Relaxed surfaces of BaYSi4N7 (P63mc)

Miller indices refer to the conventional cell with roughly a = 6.1 Å, c = 9.9 Å. A slab's termination, or an adsorbate's site, needn't be the most stable one. Unless it was free, the lattice is the bulk crystal's, which may come from another functional.

A (0001) slab (4 Ba, 28 N, 16 Si and 4 Y atoms), relaxed in r2SCAN with the first 26 atoms held:
52
Lattice="6.0587 0 0 -3.0293 5.247 0 0 0 34.7676" pbc="T T F"
Si 0 0 12.835
Ba 3.029 1.749 13.313
N 0 1.599 13.425
N -1.644 4.447 13.425
N 1.644 4.447 13.425
Si 0 1.828 15.122
Si -1.446 4.333 15.122
Si 1.446 4.333 15.122
N -1.4 2.69 15.637
N 1.4 2.69 15.637
N 0 5.115 15.637
N 0 0 15.884
Y 3.029 1.749 16.998
Si 0 0 17.77
Ba 0 3.498 18.248
N 1.385 0.8 18.36
N 4.674 0.8 18.36
N 3.029 3.648 18.36
Si 1.583 0.914 20.057
Si 4.475 0.914 20.057
Si 3.029 3.419 20.057
N 3.029 0.132 20.572
N 1.629 2.557 20.572
N 4.43 2.557 20.572
N 0 0 20.819
Y 0 3.498 21.933
Si 0 0 8.321
Ba 0 3.498 8.327
N 1.414 0.816 8.485
N 4.645 0.816 8.485
N 3.029 3.615 8.485
Si 1.612 0.93 10.169
Si 4.447 0.93 10.169
Si 3.029 3.386 10.169
N 3.029 0.128 10.711
N 1.626 2.559 10.711
N 4.433 2.559 10.711
N 0 0 10.966
Y 0 3.498 12.051
Si 0 0 22.722
Ba 3.029 1.749 23.08
N 0 1.615 23.305
N -1.63 4.439 23.305
N 1.63 4.439 23.305
Si 0 1.761 25.022
Si -1.504 4.367 25.022
Si 1.504 4.367 25.022
N 0 0 25.635
N -1.412 2.683 25.551
N 1.412 2.683 25.551
N 0 5.128 25.551
Y 3.029 1.749 26.623

A (11-20) slab (8 Ba, 56 N, 32 Si and 8 Y atoms), relaxed in r2SCAN:
104
Lattice="9.87 0 0 0 10.4939 0 0 0 28.1766" pbc="T T F"
N 0.189 4.513 7.967
N 5.124 5.981 7.967
N 2.505 2.587 8.275
Si 1.704 4.06 8.347
Si 6.639 6.434 8.347
N 7.44 7.906 8.275
Ba 4.893 3.593 9.35
Ba 9.828 6.901 9.35
Y 8.749 3.571 9.431
Y 3.814 6.923 9.431
N 0.13 1.513 9.502
N 5.065 8.981 9.502
Si 1.874 1.728 9.585
N 2.417 5.086 9.584
N 7.352 5.408 9.584
Si 6.809 8.766 9.585
N 2.605 0.075 9.843
N 7.54 10.419 9.843
Si 9.226 0.125 9.879
Si 4.291 10.369 9.879
N 5.092 0.989 10.792
N 0.157 9.505 10.792
N 2.211 2.679 11.03
Si 1.808 4.342 11.022
Si 6.742 6.152 11.022
N 7.146 7.815 11.03
Si 6.788 0.947 11.114
N 7.319 2.588 11.131
N 0.085 4.481 11.144
N 5.02 6.013 11.144
N 2.384 7.906 11.131
Si 1.853 9.546 11.114
Y 3.635 1.749 12.542
Si 6.743 3.425 12.531
Si 4.427 5.23 12.544
Si 9.362 5.264 12.544
Si 1.808 7.069 12.531
Y 8.57 8.745 12.542
N 7.195 0.154 12.6
N 5.037 3.636 12.553
N 2.543 5.232 12.573
N 7.478 5.262 12.573
N 0.102 6.858 12.553
N 2.26 10.34 12.6
Ba 9.864 1.812 12.659
Ba 4.929 8.682 12.659
N 0.071 4.43 13.925
N 5.006 6.064 13.925
Si 6.707 0.933 14.037
N 7.24 2.575 13.959
N 2.305 7.919 13.959
Si 1.772 9.561 14.037
Si 1.772 4.314 14.14
Si 6.707 6.18 14.14
N 2.305 2.672 14.218
N 7.24 7.822 14.218
N 5.006 0.817 14.252
N 0.071 9.677 14.252
Ba 4.929 3.435 15.517
Ba 9.864 7.059 15.517
N 7.478 0.015 15.604
Si 9.362 0.017 15.632
N 0.102 1.611 15.623
Si 1.808 1.822 15.645
Y 8.57 3.498 15.634
N 2.26 5.093 15.576
N 7.195 5.401 15.576
Y 3.635 6.996 15.634
Si 6.743 8.672 15.645
N 5.037 8.883 15.623
N 2.543 10.479 15.604
Si 4.427 10.477 15.632
N 5.02 0.766 17.032
N 2.384 2.659 17.046
N 7.319 7.835 17.046
N 0.085 9.728 17.032
N 7.146 2.568 17.147
Si 1.853 4.3 17.062
Si 6.788 6.194 17.062
N 2.211 7.926 17.147
Si 6.742 0.905 17.154
Si 1.808 9.589 17.154
N 0.157 4.258 17.385
N 5.092 6.236 17.385
Si 4.291 5.122 18.297
N 7.54 5.172 18.333
N 2.605 5.322 18.333
Si 9.226 5.372 18.297
N 7.352 0.161 18.593
Si 6.809 3.519 18.592
Si 1.874 6.975 18.592
N 2.417 10.333 18.593
Y 3.814 1.676 18.746
N 5.065 3.734 18.675
N 0.13 6.76 18.675
Y 8.749 8.818 18.746
Ba 9.828 1.654 18.827
Ba 4.893 8.84 18.827
Si 6.639 1.187 19.83
Si 1.704 9.307 19.83
N 7.44 2.659 19.901
N 2.505 7.834 19.901
N 5.124 0.734 20.209
N 0.189 9.76 20.209

A (10-12) slab (6 Ba, 42 N, 24 Si and 6 Y atoms), relaxed in r2SCAN with the first 33 atoms held:
78
Lattice="6.0587 0 0 0 14.4062 0 0 0 28.3712" pbc="T T F"
Ba 0 0.833 12.018
N 3.029 0.801 12.202
Si 3.029 10.492 12.192
N 1.385 7.421 12.75
N 4.674 7.421 12.75
Si 0 6.435 12.868
Si 3.029 13.638 12.868
N 1.629 3.111 13.067
N 4.43 3.111 13.067
N 1.629 10.218 13.158
N 4.43 10.218 13.158
Si 3.029 2.13 13.282
Y 0 11.835 13.504
N 1.644 13.459 13.846
N 4.414 13.459 13.846
Si 1.583 8.667 13.908
Si 4.475 8.667 13.908
Ba 3.029 5.488 14.415
N 0 5.674 14.394
Y 0 3.358 14.702
N 3.029 8.451 14.819
N 0 1.055 15
N 3.029 1.321 15.09
N 0 8.524 15.09
Si 1.446 0.132 15.16
Si 4.613 0.132 15.16
Ba 3.029 11.417 15.613
Si 0 6.67 15.787
N 0 11.385 15.797
N 1.644 3.599 16.345
N 4.414 3.599 16.345
Si 3.029 2.613 16.463
Si 0 9.816 16.463
N 0 1.681 8.156
Si 0 0.207 8.893
N 1.559 11.184 9.209
N 4.5 11.184 9.209
Si 0 2.753 9.418
Si 3.029 10.556 9.505
N 1.433 14.052 9.55
N 4.626 14.052 9.55
Y 3.029 1.341 9.9
N 1.412 3.034 10.233
N 4.646 3.034 10.233
Si 1.423 12.489 10.264
Si 4.636 12.489 10.264
Ba 0 9.492 10.734
N 3.029 9.412 10.761
N 0 12.323 11.213
Y 3.029 7.158 11.32
N 3.029 4.965 11.474
N 3.029 12.332 11.48
Si 1.531 4.072 11.618
Si 4.527 4.072 11.618
N 0 5.083 11.697
N 1.408 6.399 16.711
N 4.651 6.399 16.711
N 1.387 13.712 16.662
N 4.672 13.712 16.662
Si 0 12.668 16.932
Y 3.029 8.018 17.316
Si 1.288 4.873 17.397
Si 4.771 4.873 17.397
N 1.406 9.647 17.401
N 4.653 9.647 17.401
N 3.029 1.73 17.905
Ba 0 1.797 18.034
Y 3.029 13.955 18.149
N 0 4.577 18.445
N 3.029 11.718 18.473
N 0 11.886 18.513
Si 1.524 10.841 18.722
Si 4.535 10.841 18.722
N 3.029 7.617 19.547
Ba 0 7.818 19.586
Si 3.029 9.16 20.159
N 1.568 9.968 20.18
N 4.491 9.968 20.18

A (10-11) slab (6 Ba, 42 N, 24 Si and 6 Y atoms), relaxed in r2SCAN with the first 34 atoms held:
78
Lattice="6.0587 0 0 3.0293 11.178 0 0 0 30.0432" pbc="T T F"
N 3.029 2.744 12.283
N 3.029 10.83 12.301
N 1.629 5.21 12.359
N 4.43 5.21 12.359
N 6.059 10.986 12.533
N 6.059 8.063 12.791
Si 3.029 4.35 12.877
Ba 3.029 7.894 12.87
Si 3.029 1.473 13.418
Y 6.059 5.969 13.828
Si 6.059 9.454 13.789
N 1.644 1.618 14.401
N 4.414 1.618 14.401
Y 3.029 11.148 14.6
N 3.029 4.165 14.849
N 4.658 9.505 14.792
N 7.459 9.505 14.792
N 6.059 3.885 14.85
Si 1.446 3.063 15.299
Si 4.613 3.063 15.299
N 4.414 6.726 15.305
N 7.703 6.726 15.305
Si 3.029 5.83 15.735
Si 4.613 8.278 16.001
Si 7.505 8.278 16.001
Ba 3.029 0.253 16.731
N 6.059 0.281 16.916
N 6.059 8.367 16.934
N 1.4 2.747 16.992
N 4.658 2.747 16.992
N 3.029 8.523 17.166
N 3.029 5.6 17.424
Si 6.059 1.887 17.51
Ba 6.059 5.431 17.503
N 6.059 2.19 8.197
N 3.029 10.424 8.247
Ba 6.059 10.517 8.331
Si 6.059 3.583 9.05
Si 6.059 0.731 9.081
Y 3.029 8.532 9.29
N 1.395 4.194 9.722
N 4.664 4.194 9.722
Y 3.029 2.552 9.989
N 1.458 0.806 10.167
N 4.601 0.806 10.167
N 3.029 6.441 10.262
N 6.059 6.603 10.436
N 4.696 9.189 10.638
N 7.421 9.189 10.638
Si 1.541 5.633 10.656
Si 4.517 5.633 10.656
Si 6.059 8.226 11.102
Si 4.487 10.758 11.354
Si 7.63 10.758 11.354
Ba 6.059 2.718 12.125
Si 3.029 10.191 18.067
Si 3.029 7.036 18.35
Y 3.029 3.426 18.458
N 4.414 10.336 19.032
N 7.703 10.336 19.032
N 3.029 1.403 19.371
N 6.059 1.75 19.425
N 4.447 6.979 19.356
N 7.671 6.979 19.356
Y 6.059 8.714 19.396
Si 1.607 0.606 19.95
Si 4.451 0.606 19.95
Si 6.059 3.345 20.138
N 1.373 4.244 20.154
N 4.686 4.244 20.154
Si 1.814 5.819 20.546
Si 4.244 5.819 20.546
N 1.577 0.325 21.595
N 4.482 0.325 21.595
N 3.029 6.054 21.642
N 6.059 9.03 21.644
Ba 3.029 9.229 21.704
Si 6.059 10.677 21.822
